Relaxed structures from a DFT study of interstitial H in amorphous In-Ga-Zn oxide (In:Ga:Zn = 4:2:3)

They can include metastable forms and reference structures, such as a clean host or a free molecule. Learned potentials proposed many of the starting structures, and made any amorphous part.

A periodic cell (Ga16HIn32O96Zn24, charge -1), relaxed in r2SCAN:
169
Lattice="12.9054 0 0 0 12.9054 0 0 0 12.9054" pbc="T T T"
O 9.409 1.624 0.109
O 11.175 3.995 0.058
Ga 11.38 5.828 0.058
O 11.193 8.966 0.061
O 11.947 12.033 0.067
O 8.654 10.522 0.351
O 0.228 6.52 0.459
O 2.544 4.282 0.637
In 9.082 8.364 0.728
In 0.289 8.678 0.818
In 6.403 10.442 0.757
O 6.627 1.048 0.857
In 11.263 1.037 0.858
O 5.162 6.26 0.93
O 0.486 1.286 1.135
Zn 6.287 2.962 1.116
O 10.02 6.513 1.123
O 7.025 8.402 1.127
O 3.439 1.809 1.343
O 2.352 8.9 1.295
In 10.746 10.727 1.302
O 4.626 11.792 1.41
Ga 3.147 12.885 1.367
Zn 8.323 0.519 1.516
Zn 1.593 2.859 1.5
O 8 3.867 1.498
Zn 3.909 5.029 1.888
O 9.979 12.52 2.013
O 12.669 10.224 2.168
In 6.333 6.998 2.478
O 5.271 3.8 2.59
Zn 0.841 6.047 2.552
O 9.721 9.223 2.61
O 6.977 11.249 2.656
O 12.045 5.296 2.773
O 2.721 6.16 2.91
O 11.471 1.734 3.029
Zn 4.251 2.149 3.127
Ga 8.472 3.276 3.108
Zn 2.476 8.297 3.06
Ga 5.373 12.034 3.106
O 2.391 12.805 3.065
In 10.177 6.217 3.207
In 0.564 0.898 3.336
O 8.545 1.423 3.376
O 1.139 3.035 3.401
O 8.129 6.506 3.449
O 0.53 7.829 3.464
O 5.536 0.814 3.766
In 8.158 9.906 3.763
In 11.948 3.585 3.892
O 6.343 8.655 3.946
Ga 0.007 10.458 3.934
In 10.23 0.205 4.008
O 9.852 4.15 3.983
O 12.234 12.187 4.147
O 4.207 11.094 4.166
O 5.457 6.028 4.367
O 7.281 3.408 4.591
Zn 7.067 1.383 4.694
O 3.91 3.174 4.746
Ga 5.512 4.158 4.66
Zn 3.494 6.367 4.749
O 3.213 8.32 4.83
Ga 2.816 12.252 4.828
O 9.078 11.509 4.919
Ga 12.501 7.742 5.035
O 11.836 9.478 5.07
O 11.029 6.637 5.175
In 7.251 7.14 5.249
In 4.957 9.491 5.249
O 1.444 10.861 5.202
O 1.375 0.879 5.348
In 1.964 3.391 5.457
Zn 8.858 4.051 5.719
O 8.511 8.835 5.707
O 12.794 3.661 5.786
O 10.866 0.729 5.927
O 2.488 5.419 6.05
O 3.797 0.048 6.224
In 10.159 10.108 6.225
In 12.685 12.559 6.272
O 8.33 5.745 6.44
O 6.342 10.871 6.353
Zn 7.839 12.089 6.454
O 7.937 1.171 6.595
O 5.813 4.127 6.609
O 0.681 7.744 6.584
In 2.139 9.329 6.578
O 10.027 3.243 6.991
In 10.021 6.725 7.05
O 6.286 7.634 7.062
O 4.066 9.708 7.092
Ga 9.793 1.449 7.188
Zn 2.458 0.986 7.256
Zn 4.653 11.591 7.342
Ga 1.65 6.299 7.417
Zn 6.924 2.621 7.518
O 2.535 2.995 7.546
O 11.583 11.127 7.453
In 7.244 9.433 7.648
In 11.96 3.816 7.654
O 10.523 8.537 7.654
Zn 4.316 3.663 7.813
O 8.764 10.929 7.769
H 2.876 11.615 7.831
O 0.687 0.262 7.989
In 6.683 5.696 7.955
O 0.494 5.246 8.351
In 12.213 9.281 8.498
O 1.275 9.817 8.505
O 10.825 5.49 8.566
O 2.727 7.119 8.674
O 10.378 0.793 8.798
O 5.458 2.221 8.768
O 7.756 3.934 8.776
Zn 10.234 11.603 8.947
O 5.33 12.032 9.117
O 5.164 4.925 9.178
O 8.15 6.75 9.159
O 2.886 0.951 9.291
O 12.639 2.707 9.305
In 1.99 11.793 9.331
Zn 12.322 0.751 9.415
Ga 4.685 0.752 9.582
In 1.797 2.84 9.615
Ga 12.287 5.986 9.761
O 6.869 9.494 9.777
Zn 3.794 5.994 9.924
O 12.835 7.718 9.874
In 9.229 5.072 10
In 1.957 8.527 10.138
O 11.143 10.026 10.153
In 6.464 3.386 10.392
O 10.153 3.273 10.513
Ga 7.34 7.783 10.465
O 3.204 10.333 10.493
Zn 5.19 10.596 10.494
O 0.445 12.36 10.602
O 2.912 4.278 10.686
O 9.493 12.125 10.666
O 7.426 1.54 10.838
In 9.517 1.267 10.85
O 0.076 4.764 11.032
Zn 10.83 8.323 11.092
O 10.822 6.333 11.169
O 5.921 6.923 11.184
In 8.348 10.587 11.188
Ga 11.857 3.272 11.274
O 4.726 1.076 11.418
O 8.771 8.451 11.441
O 2.966 7.089 11.468
Zn 12.324 10.856 11.476
O 11.889 1.459 11.639
O 1.677 2.028 11.642
O 7.938 4.652 11.641
O 6.518 11.603 11.803
O 0.952 9.544 11.861
Ga 6.396 0.548 12.022
In 1.716 5.512 12.095
Ga 0.736 0.476 12.223
In 3.572 2.734 12.225
O 5.476 3.659 12.301
Zn 6.359 5.471 12.446
Zn 4.624 7.672 12.499
O 4.838 9.565 12.502
In 2.846 10.283 12.656
Zn 9.198 3.633 12.875
O 2.174 12.249 12.881

A periodic cell (Ga16HIn32O96Zn24, charge -1), relaxed in HSE06:
169
Lattice="12.9054 0 0 0 12.9054 0 0 0 12.9054" pbc="T T T"
O 11.169 4.026 0.041
Ga 11.37 5.855 0.045
O 9.453 1.618 0.089
O 11.179 8.971 0.062
O 11.908 12.016 0.061
O 8.627 10.531 0.351
O 0.22 6.531 0.454
O 2.537 4.286 0.631
In 9.075 8.38 0.736
In 11.29 1.009 0.846
O 6.652 1.06 0.843
In 0.272 8.691 0.809
In 6.386 10.439 0.769
O 5.186 6.27 0.957
O 0.494 1.274 1.131
Zn 6.292 2.971 1.118
O 10.033 6.542 1.139
O 7.029 8.409 1.144
O 3.445 1.814 1.343
O 2.319 8.922 1.291
In 10.73 10.729 1.302
O 4.637 11.821 1.419
Ga 3.149 12.89 1.372
Zn 8.354 0.555 1.501
Zn 1.613 2.847 1.519
O 8.019 3.843 1.508
Zn 3.915 5.04 1.887
O 9.993 12.53 2.014
O 12.642 10.214 2.168
Zn 0.827 6.061 2.536
In 6.354 7.008 2.495
O 5.271 3.795 2.594
O 9.697 9.26 2.595
O 6.946 11.213 2.674
O 12.047 5.272 2.792
O 2.715 6.158 2.91
O 11.494 1.726 3.034
Zn 4.263 2.148 3.143
Ga 8.485 3.271 3.122
Zn 2.458 8.29 3.051
Ga 5.37 12.044 3.113
O 2.397 12.824 3.068
In 10.183 6.186 3.207
In 0.568 0.89 3.347
O 8.563 1.424 3.382
O 1.152 3.015 3.421
O 8.145 6.515 3.462
O 0.518 7.824 3.457
O 5.551 0.816 3.778
In 8.153 9.908 3.769
In 11.965 3.567 3.899
Ga 12.894 10.457 3.929
In 10.239 0.198 4.004
O 9.867 4.137 3.99
O 6.346 8.643 3.969
O 4.202 11.105 4.165
O 12.231 12.184 4.151
O 5.475 6.025 4.372
O 7.293 3.409 4.596
Zn 7.086 1.389 4.695
Ga 5.524 4.162 4.666
Zn 3.504 6.382 4.742
O 3.913 3.197 4.752
O 3.226 8.328 4.811
Ga 2.793 12.243 4.831
O 9.085 11.505 4.915
Ga 12.5 7.746 5.029
O 11.822 9.47 5.056
O 11.036 6.633 5.167
In 4.947 9.507 5.227
O 1.444 10.829 5.172
In 7.266 7.143 5.262
O 1.356 0.823 5.351
In 1.98 3.434 5.465
Zn 8.877 4.061 5.726
O 8.508 8.844 5.692
O 12.81 3.65 5.788
O 10.854 0.721 5.922
O 2.498 5.437 6.056
O 3.779 0.035 6.222
In 10.156 10.089 6.218
In 12.661 12.56 6.278
O 8.351 5.754 6.45
O 6.341 10.86 6.358
Zn 7.854 12.068 6.452
O 7.944 1.161 6.608
O 5.834 4.12 6.615
O 0.705 7.752 6.553
In 2.136 9.341 6.565
O 10.052 3.234 6.989
In 10.054 6.705 7.044
O 6.324 7.618 7.082
O 4.058 9.706 7.064
Zn 2.434 0.977 7.244
Ga 9.799 1.446 7.191
Zn 4.646 11.589 7.335
Ga 1.645 6.317 7.413
O 11.573 11.114 7.431
Zn 6.922 2.606 7.535
O 2.543 2.994 7.542
O 10.552 8.515 7.628
In 7.229 9.431 7.646
In 11.975 3.817 7.652
Zn 4.332 3.662 7.815
O 8.763 10.895 7.76
H 2.809 11.598 7.793
O 0.664 0.255 7.989
In 6.701 5.685 7.966
O 0.463 5.28 8.323
In 12.205 9.294 8.5
O 1.266 9.796 8.497
O 10.816 5.477 8.57
O 2.713 7.113 8.685
O 10.381 0.786 8.8
O 5.458 2.222 8.787
O 7.758 3.924 8.786
Zn 10.214 11.592 8.941
O 5.291 12.034 9.12
O 5.177 4.931 9.181
O 8.143 6.724 9.194
O 2.877 0.942 9.281
O 12.666 2.724 9.295
In 1.985 11.779 9.317
Zn 12.331 0.77 9.426
Ga 4.67 0.757 9.588
In 1.815 2.822 9.613
Ga 12.276 5.996 9.755
O 6.864 9.491 9.771
Zn 3.78 5.982 9.918
O 12.822 7.725 9.861
In 9.23 5.057 10.006
In 1.942 8.517 10.135
O 11.149 10.045 10.142
In 6.472 3.382 10.398
O 10.159 3.257 10.509
Ga 7.341 7.789 10.468
O 3.184 10.32 10.493
Zn 5.173 10.596 10.493
O 9.436 12.129 10.639
O 0.472 12.367 10.609
O 2.901 4.272 10.68
In 9.504 1.262 10.84
O 7.425 1.541 10.848
O 0.068 4.78 11.026
Zn 10.812 8.345 11.094
O 10.814 6.347 11.162
O 5.931 6.941 11.208
In 8.318 10.598 11.205
Ga 11.855 3.283 11.28
O 4.727 1.096 11.416
O 8.758 8.477 11.448
O 2.949 7.079 11.472
Zn 12.337 10.868 11.471
O 11.934 1.473 11.641
O 1.717 2.031 11.637
O 7.942 4.637 11.639
O 6.493 11.601 11.812
O 0.943 9.536 11.855
Ga 6.386 0.547 12.023
In 1.707 5.506 12.091
Ga 0.775 0.499 12.211
In 3.582 2.751 12.233
O 5.479 3.667 12.295
Zn 6.362 5.478 12.44
Zn 4.619 7.671 12.506
O 4.811 9.57 12.533
In 2.823 10.277 12.649
Zn 9.207 3.625 12.878
O 2.179 12.242 12.892

A periodic cell (Ga16HIn32O96Zn24, charge -1), relaxed in r2SCAN:
169
Lattice="12.9054 0 0 0 12.9054 0 0 0 12.9054" pbc="T T T"
O 9.485 1.641 0.085
O 11.161 4.048 0.137
O 11.208 8.883 0.144
O 11.793 11.959 0.109
Ga 11.396 5.876 0.157
O 8.67 10.458 0.303
O 0.264 6.538 0.457
O 2.559 4.285 0.631
In 6.439 10.368 0.644
O 6.632 1.014 0.827
In 9.034 8.333 0.765
In 0.328 8.709 0.842
In 11.307 0.962 0.907
O 5.163 6.226 0.951
O 6.956 8.307 1.01
O 0.536 1.292 1.121
Zn 6.256 2.911 1.119
O 9.978 6.505 1.15
O 3.421 1.825 1.311
O 2.377 8.952 1.345
O 4.439 11.72 1.328
Ga 3.049 0.023 1.378
Zn 8.374 0.573 1.44
O 7.912 3.957 1.444
In 10.69 10.669 1.367
Zn 1.605 2.886 1.515
Zn 3.928 4.987 1.913
O 9.949 12.489 2.066
O 12.62 10.185 2.233
In 6.308 7.025 2.505
O 6.9 11.181 2.481
O 5.256 3.732 2.605
Zn 0.871 5.995 2.579
O 12.022 5.333 2.712
O 9.571 9.247 2.653
O 2.752 6.125 2.943
Ga 5.319 11.947 2.96
O 11.492 1.719 3.069
Ga 8.398 3.404 3.078
Zn 2.517 8.257 3.087
O 8.622 1.58 3.165
Zn 4.2 2.111 3.155
In 10.168 6.259 3.235
O 2.425 12.899 3.17
In 0.58 0.974 3.444
O 1.123 3.114 3.381
O 8.11 6.472 3.431
O 0.584 7.759 3.478
O 5.426 0.708 3.683
In 11.914 3.626 3.856
In 8.116 10.152 3.865
In 10.132 0.216 4.041
O 9.824 4.205 3.969
O 6.356 8.682 3.969
Ga 0.007 10.475 3.975
O 4.295 10.942 4.113
O 12.28 12.223 4.197
Zn 7.162 1.048 4.372
O 5.483 5.987 4.367
O 7.263 3.309 4.594
H 10.08 10.921 4.636
Ga 5.522 4.096 4.672
O 8.178 12.241 4.688
O 3.889 3.143 4.777
Zn 3.537 6.303 4.787
Ga 2.947 12.031 4.759
O 3.237 8.259 4.883
Ga 12.591 7.652 5.062
O 1.512 10.84 5.121
O 11.02 6.694 5.173
In 7.3 7.174 5.224
O 12.121 9.424 5.261
In 4.974 9.401 5.385
O 1.127 1.249 5.513
In 1.929 3.392 5.493
Zn 8.803 4.005 5.708
O 12.797 4.016 5.71
O 8.497 8.904 5.728
O 10.752 0.649 5.976
O 2.647 5.354 6.176
In 10.266 10.056 6.209
In 12.616 12.61 6.288
O 3.575 12.764 6.291
O 8.352 5.753 6.418
O 6.305 10.789 6.447
In 2.042 9.282 6.509
O 5.814 4.131 6.616
O 0.746 7.604 6.634
Zn 7.717 12.169 6.589
O 7.95 1.202 6.853
O 10.063 3.256 6.932
O 6.268 7.663 7.021
In 10.046 6.709 7.066
O 3.877 9.858 7.112
Zn 2.365 1.02 7.266
Ga 9.755 1.481 7.257
Zn 4.697 11.614 7.36
Zn 6.891 2.636 7.512
Ga 1.773 6.259 7.504
O 11.59 11.118 7.519
O 2.537 2.982 7.65
In 11.973 3.844 7.574
O 10.559 8.524 7.674
In 7.35 9.407 7.654
O 8.814 10.954 7.687
Zn 4.305 3.702 7.825
In 6.7 5.703 7.916
O 0.768 12.898 7.988
O 0.637 5.159 8.461
O 1.31 9.871 8.496
O 10.91 5.497 8.569
In 12.215 9.314 8.582
O 2.826 7.14 8.735
O 10.454 0.828 8.83
O 5.433 2.241 8.799
O 7.789 3.956 8.77
Zn 10.227 11.67 8.89
O 2.997 0.589 9.135
O 12.661 2.627 9.091
O 8.187 6.753 9.122
O 5.46 12 9.078
O 5.205 4.943 9.165
Zn 12.41 0.736 9.361
In 1.972 11.729 9.383
Ga 4.744 0.706 9.559
In 1.639 3.29 9.6
Ga 12.338 5.971 9.802
O 0.023 7.696 9.841
O 6.938 9.454 9.774
In 9.259 5.06 9.976
Zn 3.966 6.099 10.023
In 2.016 8.545 10.155
O 11.14 9.981 10.25
In 6.486 3.402 10.376
O 10.204 3.284 10.535
Ga 7.36 7.731 10.468
O 3.237 10.375 10.46
Zn 5.248 10.588 10.464
O 9.48 12.129 10.603
O 0.413 12.387 10.631
O 2.985 4.417 10.732
In 9.548 1.268 10.838
O 7.461 1.56 10.841
O 0.167 4.65 11.008
In 8.433 10.534 11.144
O 10.925 6.302 11.197
O 5.911 6.879 11.162
Zn 10.843 8.288 11.176
O 4.741 1.053 11.389
O 1.775 2.072 11.441
Ga 11.82 3.311 11.433
O 3 7.165 11.534
O 8.789 8.371 11.457
Zn 12.328 10.886 11.53
O 7.969 4.681 11.621
O 11.978 1.508 11.702
O 6.572 11.588 11.754
O 1.001 9.583 11.879
Ga 6.418 0.532 11.984
Ga 0.815 0.616 12.14
In 1.765 5.577 12.135
In 3.599 2.753 12.176
O 5.503 3.646 12.288
O 4.852 9.558 12.409
Zn 6.402 5.448 12.5
Zn 4.688 7.664 12.551
In 2.902 10.34 12.7
Zn 9.178 3.65 12.899
O 2.11 12.287 12.866

A periodic cell (Ga16HIn32O96Zn24, charge -1), relaxed in HSE06:
169
Lattice="12.9054 0 0 0 12.9054 0 0 0 12.9054" pbc="T T T"
O 9.53 1.641 0.07
O 11.148 4.089 0.121
Ga 11.386 5.913 0.132
O 11.2 8.903 0.136
O 11.765 11.95 0.099
O 8.645 10.47 0.303
O 0.255 6.554 0.452
O 2.551 4.29 0.622
In 6.431 10.353 0.656
O 6.657 1.026 0.821
In 9.037 8.357 0.773
In 0.313 8.731 0.833
In 11.338 0.945 0.899
O 5.184 6.238 0.969
O 6.973 8.308 1.033
O 0.549 1.288 1.116
Zn 6.258 2.923 1.118
O 10.002 6.547 1.169
O 3.417 1.828 1.309
O 2.345 8.979 1.344
O 4.425 11.744 1.33
Ga 3.03 0.031 1.38
Zn 8.41 0.612 1.425
In 10.679 10.681 1.365
Zn 1.618 2.881 1.531
O 7.931 3.937 1.462
Zn 3.933 5 1.906
O 9.975 12.507 2.067
O 12.595 10.182 2.236
In 6.333 7.022 2.519
O 6.863 11.145 2.495
O 5.251 3.731 2.605
Zn 0.858 6.012 2.568
O 9.557 9.296 2.64
O 12.026 5.31 2.736
O 2.748 6.131 2.934
Ga 5.303 11.953 2.95
O 11.514 1.715 3.075
Ga 8.404 3.392 3.096
Zn 2.501 8.252 3.079
O 8.636 1.576 3.175
Zn 4.209 2.116 3.165
In 10.175 6.222 3.237
O 2.412 12.902 3.174
O 1.133 3.099 3.396
In 0.585 0.977 3.468
O 8.129 6.486 3.45
O 0.574 7.759 3.476
O 5.428 0.705 3.68
In 11.928 3.611 3.868
In 8.108 10.152 3.864
In 10.142 0.211 4.04
O 9.834 4.189 3.976
O 6.356 8.664 3.984
Ga 12.895 10.474 3.975
O 4.286 10.948 4.102
O 12.295 12.227 4.219
Zn 7.167 1.026 4.351
O 5.497 5.979 4.373
O 7.268 3.308 4.601
H 10.094 10.936 4.645
Ga 5.531 4.097 4.685
O 8.188 12.23 4.68
O 3.892 3.157 4.786
Zn 3.537 6.303 4.778
Ga 2.929 12.013 4.752
O 3.251 8.259 4.869
Ga 12.586 7.658 5.056
O 1.519 10.798 5.092
O 11.027 6.686 5.168
In 7.311 7.179 5.239
O 12.099 9.418 5.245
In 4.968 9.419 5.353
O 1.119 1.253 5.529
In 1.935 3.39 5.508
Zn 8.816 4.011 5.716
O 12.798 3.985 5.72
O 8.488 8.923 5.711
O 10.746 0.657 5.971
O 2.626 5.358 6.165
In 10.26 10.049 6.205
In 12.593 12.623 6.301
O 3.553 12.739 6.283
O 8.372 5.761 6.43
O 6.3 10.784 6.443
In 2.056 9.275 6.494
O 5.832 4.123 6.629
O 0.761 7.614 6.612
Zn 7.733 12.155 6.583
O 7.959 1.186 6.879
O 10.068 3.246 6.947
O 6.315 7.641 7.049
In 10.072 6.698 7.058
O 3.888 9.834 7.087
Zn 2.355 1.005 7.268
Ga 9.758 1.474 7.268
Zn 4.686 11.6 7.358
Zn 6.889 2.615 7.531
Ga 1.764 6.263 7.496
O 11.584 11.109 7.501
In 11.971 3.844 7.576
O 10.581 8.509 7.65
In 7.333 9.412 7.647
O 2.549 2.979 7.665
O 8.81 10.928 7.685
Zn 4.325 3.692 7.84
In 6.718 5.688 7.93
O 0.754 12.883 7.988
O 0.625 5.168 8.452
O 1.315 9.867 8.481
O 10.905 5.491 8.569
In 12.223 9.318 8.561
O 2.812 7.136 8.733
O 10.458 0.812 8.838
O 5.435 2.231 8.82
O 7.788 3.942 8.782
Zn 10.22 11.642 8.897
O 3.006 0.535 9.114
O 12.676 2.635 9.073
O 5.451 11.994 9.079
O 5.22 4.944 9.175
O 8.187 6.723 9.158
Zn 12.418 0.75 9.364
In 1.954 11.713 9.384
Ga 4.736 0.695 9.566
In 1.632 3.314 9.593
Ga 12.329 5.982 9.796
O 0.027 7.701 9.81
O 6.936 9.453 9.767
In 9.256 5.039 9.976
Zn 3.95 6.091 10.008
In 2.006 8.539 10.149
O 11.164 9.999 10.217
In 6.493 3.389 10.383
O 10.208 3.271 10.532
Ga 7.366 7.739 10.468
O 3.22 10.361 10.463
Zn 5.232 10.587 10.463
O 9.438 12.126 10.593
O 0.426 12.401 10.635
O 2.966 4.428 10.73
In 9.538 1.259 10.832
O 7.462 1.557 10.859
O 0.155 4.665 11.007
O 10.923 6.331 11.185
O 5.921 6.898 11.176
Zn 10.819 8.325 11.166
In 8.388 10.552 11.158
O 4.742 1.066 11.388
O 1.809 2.075 11.41
Ga 11.811 3.324 11.444
O 2.983 7.161 11.531
O 8.778 8.405 11.461
Zn 12.339 10.896 11.524
O 7.97 4.665 11.619
O 12.015 1.531 11.712
O 6.543 11.585 11.771
O 0.997 9.58 11.872
Ga 6.405 0.531 11.993
Ga 0.845 0.64 12.126
In 1.754 5.58 12.135
In 3.599 2.767 12.177
O 5.498 3.651 12.279
O 4.831 9.561 12.442
Zn 6.397 5.457 12.482
Zn 4.676 7.661 12.549
In 2.885 10.34 12.697
Zn 9.181 3.647 12.904
O 2.109 12.286 12.864

A periodic cell (Ga16HIn32O96Zn24, charge -1), relaxed in r2SCAN:
169
Lattice="12.9054 0 0 0 12.9054 0 0 0 12.9054" pbc="T T T"
Zn 9.173 3.605 0.022
O 9.467 1.591 0.104
O 11.162 4.032 0.14
O 11.202 8.87 0.07
O 11.771 11.954 0.051
Ga 11.382 5.868 0.166
O 8.655 10.43 0.273
O 0.247 6.547 0.475
O 2.539 4.279 0.614
In 9.065 8.284 0.68
In 6.462 10.331 0.674
O 6.629 0.964 0.849
In 0.311 8.723 0.805
In 11.303 0.941 0.874
O 5.151 6.204 0.918
O 7 8.282 1.032
O 0.525 1.295 1.066
Zn 6.22 2.865 1.164
O 9.948 6.454 1.155
Ga 3.044 0.011 1.348
O 3.38 1.816 1.264
In 10.666 10.663 1.294
O 4.439 11.699 1.319
O 2.341 8.976 1.382
Zn 8.334 0.489 1.531
Zn 1.563 2.893 1.485
O 7.947 3.753 1.519
Zn 3.875 5.023 1.908
O 9.97 12.482 2.06
O 12.59 10.201 2.173
In 6.319 6.947 2.479
O 6.994 11.217 2.518
O 5.212 3.775 2.592
Zn 0.82 6.076 2.644
O 9.663 9.166 2.564
O 11.997 5.349 2.731
O 2.713 6.175 2.95
Ga 5.394 12.042 2.869
O 11.477 1.715 3.029
Zn 4.103 2.182 3.103
Ga 8.417 3.192 3.145
Zn 2.487 8.305 3.139
O 2.342 12.811 3.097
In 10.12 6.218 3.263
In 0.557 0.961 3.445
O 8.468 1.339 3.422
O 1.115 3.092 3.354
O 5.414 0.833 3.467
O 8.076 6.407 3.462
O 0.564 7.833 3.588
In 11.921 3.617 3.849
In 8.14 9.876 3.75
O 6.332 8.613 3.901
Ga 12.85 10.415 3.931
In 10.196 0.192 4.049
O 9.816 4.096 3.968
O 4.49 11.065 4.184
O 12.265 12.182 4.221
O 5.444 5.965 4.372
O 7.22 3.297 4.615
Ga 2.903 11.923 4.639
Zn 6.879 1.262 4.671
Ga 5.479 4.098 4.686
O 3.843 3.151 4.764
Zn 3.532 6.338 4.791
O 3.313 8.308 4.917
O 9.05 11.474 4.933
O 1.518 10.677 4.989
Ga 12.463 7.717 5.116
O 11.826 9.464 5.131
O 10.987 6.628 5.219
In 7.226 7.111 5.261
H 5.618 12.239 5.328
In 5.066 9.417 5.413
O 0.999 1.322 5.51
In 1.905 3.426 5.488
O 8.577 8.73 5.585
Zn 8.825 3.983 5.717
O 12.812 4.097 5.673
O 6.193 12.743 5.926
O 10.826 0.783 5.952
O 3.382 12.814 6.113
O 2.581 5.411 6.151
In 10.086 10.049 6.25
In 12.584 12.632 6.314
O 8.308 5.686 6.424
In 2.132 9.299 6.525
O 5.785 4.037 6.628
Zn 7.938 12.221 6.558
O 0.691 7.727 6.66
O 8.132 1.277 6.818
O 10.101 3.341 6.984
In 9.918 6.748 7.095
O 6.204 7.519 7.064
O 3.937 10.076 7.077
Zn 2.282 1.05 7.207
Ga 9.884 1.562 7.303
O 11.522 11.12 7.45
Zn 4.513 11.925 7.394
Zn 6.938 2.574 7.528
In 11.996 3.953 7.54
Ga 1.744 6.334 7.483
In 6.899 9.603 7.639
O 2.522 2.972 7.669
O 10.563 8.52 7.678
O 8.678 10.908 7.748
Zn 4.318 3.603 7.864
In 6.669 5.625 7.932
O 0.761 0.01 8.012
O 0.644 5.224 8.465
In 12.244 9.305 8.492
O 1.334 9.881 8.477
O 10.9 5.542 8.584
O 2.839 7.192 8.699
O 3.261 0.282 8.829
O 5.481 2.178 8.802
O 7.787 3.908 8.794
O 10.48 0.791 8.858
Zn 10.211 11.618 8.904
O 12.646 2.673 9.035
O 5.641 11.917 9.001
O 8.197 6.682 9.118
O 5.182 4.862 9.205
Zn 12.417 0.786 9.389
In 1.967 11.711 9.388
Ga 4.896 0.612 9.561
In 1.591 3.387 9.585
Ga 12.305 6.002 9.815
O 0.013 7.72 9.85
O 6.856 9.419 9.801
In 9.257 5.03 9.986
Zn 3.963 6.098 9.993
In 2.008 8.55 10.161
O 11.187 10.007 10.166
In 6.496 3.358 10.395
Ga 7.356 7.701 10.412
O 10.177 3.251 10.548
O 3.253 10.365 10.473
Zn 5.234 10.565 10.451
O 9.449 12.093 10.607
O 0.435 12.393 10.62
O 2.958 4.448 10.743
In 9.536 1.226 10.855
O 7.446 1.507 10.851
O 0.152 4.654 11.002
O 5.905 6.85 11.13
Zn 10.853 8.311 11.094
In 8.357 10.515 11.106
O 10.917 6.305 11.214
O 1.832 2.003 11.303
O 4.731 0.994 11.366
Ga 11.797 3.316 11.425
O 8.792 8.367 11.39
O 2.993 7.17 11.52
Zn 12.335 10.885 11.485
O 11.996 1.512 11.655
O 7.967 4.643 11.659
O 6.53 11.556 11.773
O 1.013 9.591 11.867
Ga 6.408 0.498 12.014
Ga 0.834 0.62 12.114
In 3.584 2.748 12.139
In 1.747 5.602 12.148
O 5.497 3.59 12.301
Zn 6.366 5.415 12.458
Zn 4.693 7.645 12.524
O 4.851 9.529 12.467
In 2.912 10.322 12.715
O 2.123 12.276 12.831
